Relaxed crystal structures

ZnInPS (I212121), relaxed in r2SCAN:
{"group": "I2_12_12_1", "cell": {"a": 5.71, "b": 5.694, "c": 11.18}, "sites": [["Zn", "4c", 0, 0.25, 0.1209], ["In", "4c", 0, 0.25, 0.6155], ["S", "4a", 0.768, 0, 0.25], ["P", "4b", 0.25, 0.0288, 0]]}

ZnAlPSe (Pmn21), relaxed in r2SCAN:
{"group": "Pmn2_1", "cell": {"a": 3.914, "b": 6.825, "c": 6.447}, "sites": [["Zn", "2a", 0, 0.1032, 0], ["Se", "2a", 0, 0.0878, 0.3842], ["Al", "2a", 0, 0.4265, 0.5074], ["P", "2a", 0, 0.4237, 0.875]]}

ZnAlPSe (Pmc21), relaxed in r2SCAN:
{"group": "Pmc2_1", "cell": {"a": 3.935, "b": 6.516, "c": 13.697}, "sites": [["Zn", "2a", 0, 0.0759, 0.083], ["Se", "2a", 0, 0.4634, 0.0869], ["Zn", "2b", 0.5, 0.5745, 0.1794], ["Se", "2b", 0.5, 0.956, 0.173], ["Al", "2b", 0.5, 0.0836, 0.3416], ["P", "2b", 0.5, 0.4472, 0.339], ["Al", "2a", 0, 0.5844, 0.4089], ["P", "2a", 0, 0.9497, 0.4121]]}

ZnAlPSe (Pmn21), relaxed in r2SCAN:
{"group": "Pmn2_1", "cell": {"a": 3.946, "b": 6.77, "c": 6.747}, "sites": [["Zn", "2a", 0, 0.1015, 0], ["Se", "2a", 0, 0.0651, 0.3716], ["Al", "2a", 0, 0.4291, 0.3575], ["P", "2a", 0, 0.4488, 1.0041]]}

ZnAlPSe (Pmc21), relaxed in HSE06:
{"group": "Pmc2_1", "cell": {"a": 3.938, "b": 6.534, "c": 13.772}, "sites": [["Zn", "2a", 0, 0.0755, 0.083], ["Se", "2a", 0, 0.4626, 0.086], ["Zn", "2b", 0.5, 0.573, 0.1794], ["Se", "2b", 0.5, 0.9552, 0.1738], ["Al", "2b", 0.5, 0.0817, 0.3416], ["P", "2b", 0.5, 0.4449, 0.3394], ["Al", "2a", 0, 0.5828, 0.4088], ["P", "2a", 0, 0.9474, 0.4115]]}

ZnAlPSe (Pbam), relaxed in r2SCAN:
{"group": "Pbam", "cell": {"a": 6.493, "b": 13.688, "c": 3.958}, "sites": [["Zn", "4g", 0.8105, 0.0991, 0], ["Se", "4g", 0.2049, 0.0887, 0], ["Al", "4h", 0.3348, 0.1767, 0.5], ["P", "4h", 0.6945, 0.1665, 0.5]]}

ZnAlPSe (Pmn21), relaxed in r2SCAN:
{"group": "Pmn2_1", "cell": {"a": 3.935, "b": 13.691, "c": 6.52}, "sites": [["Al", "2a", 0, 0.031, 0.4156], ["P", "2a", 0, 0.0357, 0.053], ["Zn", "2a", 0, 0.2067, 0.0805], ["Se", "2a", 0, 0.2095, 0.4669], ["Zn", "2a", 0, 0.6975, 0.0763], ["Se", "2a", 0, 0.7039, 0.4585], ["Al", "2a", 0, 0.5358, 0.5861], ["P", "2a", 0, 0.5375, 0.9519]]}

ZnAlPS (R3), relaxed in r2SCAN:
{"group": "R3", "cell": {"a": 15.776, "c": 3.797}, "sites": [["Zn", "9b", 0.1893, 0.2359, 0.25], ["S", "9b", 0.2476, 0.1959, 0.745], ["Al", "9b", 0.7968, 0.7401, 0.7097], ["P", "9b", 0.0419, 0.235, 0.2216]]}
